Relaxed point defects in NiPd3Si4 (P21/m)

Each is one defect in a periodic cell, named by the atoms that it adds and removes. Nearby atoms may have rearranged, and its site needn't be the most stable one. Unless it was free, the lattice is the bulk crystal's, which may come from another functional.

As in place of one Ni atom (AsNi11Pd36Si48), relaxed in r2SCAN:
96
Lattice="10.9428 0 0.0071 -16.4142 -10.2942 -0.0107 -43.7226 -20.5884 -12.0377" pbc="T T T"
Si -50.061 -28.109 -11.736
Si -44.589 -21.647 -11.732
Si -55.54 -28.316 -11.579
Si -50.034 -24.869 -11.579
Si -44.562 -24.886 -11.576
Si -39.125 -21.44 -11.568
Pd -51.927 -26.616 -10.923
Pd -46.424 -26.55 -10.923
Pd -40.953 -23.205 -10.919
Pd -46.456 -23.139 -10.919
Pd -41.059 -19.731 -10.874
Pd -35.583 -19.731 -10.864
As -32.862 -19.731 -10.535
Ni -49.154 -26.563 -10.228
Ni -43.704 -26.612 -10.223
Ni -43.682 -23.192 -10.224
Ni -38.233 -23.143 -10.219
Ni -38.27 -19.731 -10.222
Si -47.546 -24.856 -9.602
Si -42.074 -24.899 -9.598
Si -36.604 -21.449 -9.573
Si -36.604 -18.012 -9.573
Si -41.985 -21.583 -9.499
Si -31.043 -17.878 -9.492
Si -39.991 -23.174 -8.668
Si -34.518 -23.16 -8.694
Si -29.095 -19.731 -8.679
Si -29.048 -16.287 -8.661
Si -23.576 -16.301 -8.687
Si -34.545 -19.731 -8.565
Pd -32.836 -21.541 -7.858
Pd -38.316 -21.434 -7.949
Pd -27.373 -18.027 -7.942
Pd -32.836 -17.92 -7.858
Pd -27.361 -14.595 -7.937
Pd -21.889 -14.572 -7.933
Pd -35.568 -21.486 -7.193
Pd -30.099 -21.442 -7.183
Pd -30.099 -18.019 -7.183
Pd -24.626 -17.975 -7.186
Pd -24.616 -14.601 -7.212
Pd -19.145 -14.566 -7.208
Si -37.297 -19.731 -6.474
Si -31.855 -19.731 -6.482
Si -26.382 -16.305 -6.455
Si -20.911 -12.862 -6.452
Si -20.891 -16.241 -6.408
Si -26.362 -12.926 -6.412
Si -28.298 -18.014 -5.574
Si -28.296 -14.596 -5.573
Si -22.825 -14.571 -5.569
Si -11.884 -11.153 -5.563
Si -22.829 -17.984 -5.538
Si -17.357 -11.183 -5.535
Pd -30.033 -16.277 -4.82
Pd -24.579 -16.295 -4.825
Pd -24.561 -12.89 -4.816
Pd -19.108 -12.872 -4.821
Pd -19.104 -9.436 -4.826
Pd -13.644 -9.436 -4.819
Pd -27.302 -16.31 -4.086
Pd -21.823 -16.258 -4.072
Pd -21.831 -12.857 -4.082
Pd -16.352 -12.908 -4.068
Pd -16.366 -9.436 -4.108
Pd -10.892 -9.436 -4.091
Si -25.6 -14.6 -3.351
Si -14.649 -11.173 -3.38
Si -20.141 -11.145 -3.373
Si -14.649 -7.7 -3.38
Si -9.198 -7.728 -3.366
Si -20.128 -14.567 -3.348
Si -18.1 -12.881 -2.475
Si -7.157 -5.992 -2.468
Si -12.588 -12.877 -2.437
Si -12.587 -9.436 -2.438
Si -7.109 -9.436 -2.443
Si -1.645 -5.996 -2.43
Ni -16.427 -11.237 -1.891
Ni -5.484 -7.636 -1.884
Ni -10.964 -11.15 -1.81
Ni -10.964 -7.723 -1.81
Ni -5.479 -4.27 -1.799
Ni -0.008 -4.308 -1.796
Pd -13.681 -11.164 -1.124
Pd -8.237 -11.133 -1.141
Pd -8.237 -7.739 -1.141
Pd -2.738 -7.709 -1.117
Pd -2.728 -4.278 -1.117
Pd 2.743 -4.301 -1.114
Si -15.483 -9.436 -0.838
Si -10.12 -9.436 -0.456
Si -4.573 -5.962 -0.465
Si 0.899 -2.617 -0.461
Si 0.849 -6.023 -0.448
Si 6.32 -2.555 -0.444

As in place of one Pd atom (AsNi12Pd35Si48), relaxed in r2SCAN:
96
Lattice="10.9428 0 0.0071 -16.4142 -10.2942 -0.0107 -43.7226 -20.5884 -12.0377" pbc="T T T"
Si -55.514 -28.318 -11.591
Si -50.053 -24.851 -11.568
Si -44.582 -24.901 -11.564
Si -39.1 -21.434 -11.581
Si -50.033 -28.261 -11.544
Si -44.561 -21.491 -11.541
Pd -51.929 -26.618 -10.932
Pd -46.433 -26.573 -10.904
Pd -40.962 -23.18 -10.901
Pd -46.457 -23.134 -10.928
Pd -40.998 -19.729 -10.907
Pd -35.498 -19.729 -10.903
Ni -43.705 -26.61 -10.229
Ni -49.177 -26.541 -10.2
Ni -43.706 -23.212 -10.197
Ni -38.234 -23.142 -10.225
Ni -38.241 -19.729 -10.23
Ni -32.772 -19.729 -10.241
Si -42.066 -24.902 -9.594
Si -47.537 -24.85 -9.598
Si -42.078 -21.464 -9.636
Si -36.611 -21.433 -9.607
Si -36.611 -18.025 -9.607
Si -31.135 -17.994 -9.629
Si -39.992 -23.171 -8.691
Si -34.558 -23.193 -8.695
Si -34.524 -19.729 -8.684
Si -29.075 -19.729 -8.676
Si -29.049 -16.287 -8.684
Si -23.615 -16.266 -8.688
Pd -32.84 -21.494 -7.996
Pd -38.316 -21.442 -7.955
Pd -32.84 -17.965 -7.996
Pd -27.373 -18.016 -7.948
Pd -27.364 -14.593 -7.937
Pd -21.893 -14.57 -7.933
Pd -30.092 -21.49 -7.207
Pd -35.577 -21.44 -7.249
Pd -30.092 -17.968 -7.207
Pd -24.634 -18.018 -7.242
Pd -24.624 -14.571 -7.202
Pd -19.152 -14.593 -7.199
Si -31.717 -19.729 -6.774
Si -26.394 -19.729 -6.463
Si -26.38 -16.31 -6.454
Si -20.909 -12.854 -6.45
Si -20.908 -16.274 -6.445
Si -26.38 -12.89 -6.448
Si -22.835 -17.834 -5.673
Si -17.363 -11.331 -5.669
Si -28.319 -18.019 -5.566
Si -28.3 -14.611 -5.575
Si -22.829 -14.553 -5.571
Si -11.905 -11.145 -5.555
Pd -30.051 -16.276 -4.825
Pd -24.581 -16.315 -4.818
Pd -24.58 -12.888 -4.821
Pd -19.11 -12.849 -4.814
Pd -19.165 -9.434 -4.82
Pd -13.747 -9.434 -4.76
As -16.493 -9.435 -4.528
Pd -27.302 -16.322 -4.084
Pd -21.828 -16.227 -4.069
Pd -16.357 -12.937 -4.065
Pd -21.831 -12.842 -4.08
Pd -10.929 -9.435 -4.089
Si -20.125 -11.121 -3.356
Si -25.596 -14.611 -3.343
Si -20.124 -14.553 -3.339
Si -14.666 -11.247 -3.293
Si -9.183 -7.748 -3.348
Si -14.666 -7.622 -3.293
Si -18.064 -12.859 -2.427
Si -12.593 -12.856 -2.421
Si -12.626 -9.435 -2.444
Si -7.122 -6.01 -2.42
Si -1.65 -6.013 -2.414
Si -6.695 -9.435 -2.32
Ni -10.947 -11.142 -1.814
Ni -10.948 -7.727 -1.814
Ni -0.01 -4.333 -1.785
Ni -5.482 -4.242 -1.788
Ni -16.395 -11.304 -1.713
Ni -5.453 -7.566 -1.706
Pd -8.166 -11.087 -1.152
Pd -8.166 -7.783 -1.152
Pd -13.681 -11.137 -1.1
Pd -2.738 -7.733 -1.093
Pd -2.732 -4.281 -1.112
Pd 2.74 -4.295 -1.108
Si -10.061 -9.435 -0.476
Si -4.641 -9.435 -0.507
Si 0.876 -6.035 -0.461
Si 6.348 -2.54 -0.457
Si -4.605 -5.918 -0.385
Si 0.867 -2.658 -0.381

As in place of one Si atom (AsNi12Pd36Si47), relaxed in r2SCAN:
96
Lattice="10.9428 0 0.0071 -16.4142 -10.2942 -0.0107 -43.7226 -20.5884 -12.0377" pbc="T T T"
Si -55.509 -28.301 -11.583
Si -50.091 -28.274 -11.562
Si -50.049 -24.875 -11.584
Si -44.577 -24.88 -11.581
Si -44.619 -21.481 -11.558
Si -39.095 -21.454 -11.573
Pd -51.93 -26.583 -10.921
Pd -46.458 -26.591 -10.914
Pd -46.459 -23.173 -10.917
Pd -40.986 -23.164 -10.911
Pd -40.955 -19.731 -10.887
Pd -35.511 -19.731 -10.909
Ni -49.182 -26.595 -10.229
Ni -43.707 -26.589 -10.228
Ni -43.71 -23.161 -10.225
Ni -38.236 -23.167 -10.225
Ni -38.226 -19.731 -10.228
Ni -32.792 -19.731 -10.205
Si -47.546 -24.883 -9.601
Si -42.075 -24.873 -9.597
Si -36.6 -21.452 -9.601
Si -42.06 -21.449 -9.585
Si -36.6 -18.01 -9.601
Si -31.118 -18.012 -9.578
Si -40.005 -23.165 -8.688
Si -34.537 -23.163 -8.681
Si -34.539 -19.731 -8.679
Si -29.051 -19.731 -8.671
Si -29.063 -16.296 -8.681
Si -23.594 -16.298 -8.674
Pd -38.305 -21.451 -7.958
Pd -27.363 -18.011 -7.95
Pd -32.835 -21.449 -7.95
Pd -32.835 -18.013 -7.95
Pd -27.364 -14.583 -7.945
Pd -21.893 -14.584 -7.941
Pd -35.561 -21.445 -7.221
Pd -30.088 -21.447 -7.214
Pd -30.088 -18.014 -7.214
Pd -24.619 -18.016 -7.214
Pd -24.619 -14.584 -7.211
Pd -19.148 -14.583 -7.208
Si -31.839 -19.731 -6.467
Si -26.373 -19.731 -6.47
Si -31.836 -16.299 -6.469
Si -26.365 -16.298 -6.465
Si -26.365 -12.868 -6.466
Si -20.894 -12.869 -6.462
Si -28.297 -18.017 -5.58
Si -22.826 -18.011 -5.578
Si -28.302 -14.588 -5.581
Si -22.83 -14.579 -5.577
Si -22.825 -11.15 -5.577
Si -17.355 -11.156 -5.575
Pd -30.044 -16.303 -4.832
Pd -24.575 -16.302 -4.828
Pd -24.573 -12.864 -4.828
Pd -19.104 -12.865 -4.825
Pd -19.109 -9.436 -4.837
Pd -13.634 -9.436 -4.822
Pd -27.299 -16.301 -4.099
Pd -21.83 -16.287 -4.1
Pd -21.827 -12.866 -4.095
Pd -16.359 -12.88 -4.097
Pd -16.364 -9.436 -4.091
Pd -10.89 -9.436 -4.086
Si -25.6 -14.583 -3.366
Si -20.129 -14.584 -3.362
Si -20.132 -11.151 -3.366
Si -14.664 -11.156 -3.361
Si -14.664 -7.717 -3.361
Si -9.189 -7.721 -3.359
Si -7.156 -9.436 -2.473
Si -18.062 -12.873 -2.448
Si -12.586 -12.882 -2.45
Si -12.592 -9.436 -2.439
Si -7.119 -6 -2.44
Si -1.643 -5.991 -2.443
Ni -16.453 -11.195 -1.839
Ni -10.946 -11.148 -1.814
Ni -10.946 -7.725 -1.814
Ni -5.51 -7.677 -1.832
Ni -5.482 -4.281 -1.812
Ni -0.01 -4.298 -1.809
Pd -13.652 -11.194 -1.142
Pd -8.209 -11.15 -1.131
Pd -8.209 -7.723 -1.131
Pd -2.709 -7.679 -1.135
Pd -2.736 -4.29 -1.125
Pd 2.736 -4.289 -1.121
Si -10.082 -9.436 -0.461
As -4.631 -9.436 -0.469
Si -4.617 -5.994 -0.458
Si 0.86 -6.004 -0.456
Si 0.854 -2.585 -0.455
Si 6.332 -2.574 -0.453
